Relaxed crystal structures

Rb2PtF6 (P-3m1), relaxed in r2SCAN+rVV10:
{"group": "P-3m1", "cell": {"a": 5.892, "c": 4.687}, "sites": [["Pt", "1a", 0, 0, 0], ["Rb", "2d", "1/3", "2/3", 0.7121], ["F", "6i", 0.1604, -0.1604, 0.2248]]}

RbF (R3m), relaxed in r2SCAN+rVV10:
{"group": "R3m", "cell": {"a": 3.868, "c": 30.22}, "sites": [["Rb", "3a", 0, 0, 0], ["Rb", "3a", 0, 0, 0.4436], ["Rb", "3a", 0, 0, 0.8865], ["F", "3a", 0, 0, 0.7221], ["F", "3a", 0, 0, 0.165], ["F", "3a", 0, 0, 0.6096]]}

RbF (Amm2), relaxed in r2SCAN+rVV10:
{"group": "Amm2", "cell": {"a": 4.393, "b": 3.504, "c": 31.395}, "sites": [["Rb", "2a", 0, 0, 0], ["Rb", "2b", 0.5, 0, 0.5875], ["Rb", "2a", 0, 0, 0.1748], ["Rb", "2b", 0.5, 0, 0.2546], ["Rb", "2a", 0, 0, 0.841], ["Rb", "2b", 0.5, 0, 0.9206], ["F", "2b", 0.5, 0, 0.4993], ["F", "2a", 0, 0, 0.0874], ["F", "2b", 0.5, 0, 0.6758], ["F", "2a", 0, 0, 0.7535], ["F", "2b", 0.5, 0, 0.342], ["F", "2a", 0, 0, 0.4205]]}

RbF (Amm2), relaxed in r2SCAN+rVV10:
{"group": "Amm2", "cell": {"a": 4.533, "b": 3.421, "c": 50.281}, "sites": [["Rb", "2a", 0, 0, 0], ["Rb", "2b", 0.5, 0, 0.5536], ["Rb", "2a", 0, 0, 0.6022], ["Rb", "2b", 0.5, 0, 0.1559], ["Rb", "2a", 0, 0, 0.2044], ["Rb", "2b", 0.5, 0, 0.2528], ["Rb", "2a", 0, 0, 0.8065], ["Rb", "2b", 0.5, 0, 0.855], ["Rb", "2a", 0, 0, 0.9032], ["Rb", "2b", 0.5, 0, 0.9515], ["F", "2b", 0.5, 0, 0.4992], ["F", "2a", 0, 0, 0.0544], ["F", "2b", 0.5, 0, 0.1014], ["F", "2a", 0, 0, 0.6566], ["F", "2b", 0.5, 0, 0.7043], ["F", "2a", 0, 0, 0.7521], ["F", "2b", 0.5, 0, 0.3071], ["F", "2a", 0, 0, 0.3548], ["F", "2b", 0.5, 0, 0.4032], ["F", "2a", 0, 0, 0.4516]]}

RbF (Amm2), relaxed in r2SCAN+rVV10:
{"group": "Amm2", "cell": {"a": 4.48, "b": 3.447, "c": 40.899}, "sites": [["Rb", "2a", 0, 0, 0], ["Rb", "2b", 0.5, 0, 0.5669], ["Rb", "2a", 0, 0, 0.1338], ["Rb", "2b", 0.5, 0, 0.1937], ["Rb", "2a", 0, 0, 0.2538], ["Rb", "2b", 0.5, 0, 0.82], ["Rb", "2a", 0, 0, 0.8801], ["Rb", "2b", 0.5, 0, 0.9399], ["F", "2b", 0.5, 0, 0.4994], ["F", "2a", 0, 0, 0.0669], ["F", "2b", 0.5, 0, 0.6343], ["F", "2a", 0, 0, 0.6938], ["F", "2b", 0.5, 0, 0.753], ["F", "2a", 0, 0, 0.3208], ["F", "2b", 0.5, 0, 0.3799], ["F", "2a", 0, 0, 0.4401]]}

RbF (I41md), relaxed in r2SCAN+rVV10:
{"group": "I4_1md", "cell": {"a": 3.578, "c": 13.297}, "sites": [["Rb", "4a", 0, 0, 0], ["F", "4a", 0, 0, 0.4119]]}

RbF (R3m), relaxed in r2SCAN+rVV10:
{"group": "R3m", "cell": {"a": 3.838, "c": 20.404}, "sites": [["Rb", "3a", 0, 0, 0], ["Rb", "3a", 0, 0, 0.8313], ["F", "3a", 0, 0, 0.4159], ["F", "3a", 0, 0, 0.2486]]}

RbF (R3m), relaxed in r2SCAN+rVV10:
{"group": "R3m", "cell": {"a": 3.904, "c": 59.437}, "sites": [["Rb", "3a", 0, 0, 0], ["Rb", "3a", 0, 0, 0.3889], ["Rb", "3a", 0, 0, 0.7773], ["Rb", "3a", 0, 0, 0.1657], ["Rb", "3a", 0, 0, 0.5541], ["Rb", "3a", 0, 0, 0.9425], ["F", "3a", 0, 0, 0.6946], ["F", "3a", 0, 0, 0.0831], ["F", "3a", 0, 0, 0.4715], ["F", "3a", 0, 0, 0.8599], ["F", "3a", 0, 0, 0.2482], ["F", "3a", 0, 0, 0.6377]]}
